Relaxed point defects in SrPdCu (Pnma)

Each is one defect in a periodic cell, named by the atoms that it adds and removes. Nearby atoms may have rearranged, and its site needn't be the most stable one. Unless it was free, the lattice is the bulk crystal's, which may come from another functional.

One Pd vacancy (Cu16Pd15Sr16), relaxed in r2SCAN:
47
Lattice="-7.4472 0 7.6187 7.4472 -8.9528 0 14.8945 -17.9055 15.2374" pbc="T T T"
Pd -1.431 -1.114 3.128
Cu 5.864 -7.834 4.445
Pd 8.896 -12.324 4.507
Cu -1.326 -3.346 4.457
Sr 3.733 -5.575 5.356
Sr -3.714 -1.14 5.356
Sr 7.49 -9.988 6.015
Sr 0.015 -5.611 6.093
Pd 5.173 -7.834 6.947
Pd -2.24 -3.341 6.936
Cu 9.786 -12.325 6.987
Cu 2.359 -7.834 6.961
Pd 9.728 -14.558 8.296
Pd 2.28 -10.062 8.296
Cu 5.101 -10.059 8.262
Cu -2.356 -5.598 8.264
Sr 7.419 -12.26 9.118
Sr -0.017 -7.834 9.198
Sr 11.153 -16.786 9.887
Sr 3.717 -12.309 9.882
Cu 8.788 -14.402 10.692
Cu 1.341 -10.218 10.692
Pd -1.431 -5.6 10.747
Pd 5.974 -10.07 10.76
Pd 16.343 -21.249 12.126
Cu 13.488 -16.786 12.074
Cu 6.121 -12.322 12.076
Sr 11.208 -14.479 12.989
Sr 3.761 -10.141 12.989
Sr 7.49 -14.632 13.633
Sr 14.909 -19.009 13.711
Pd 12.621 -16.786 14.544
Cu 17.233 -21.248 14.605
Pd 5.207 -12.326 14.555
Cu 9.964 -16.786 14.767
Pd 17.141 -23.486 15.925
Pd 9.694 -19.039 15.925
Cu 12.538 -19.022 15.883
Cu 5.101 -14.561 15.881
Sr 14.867 -21.313 16.737
Sr 7.428 -16.786 16.788
Sr 18.589 -25.739 17.532
Sr 11.164 -21.264 17.501
Cu 16.26 -23.5 18.41
Cu 8.813 -19.025 18.41
Pd 5.974 -14.55 18.379
Pd 16.348 -25.739 19.73
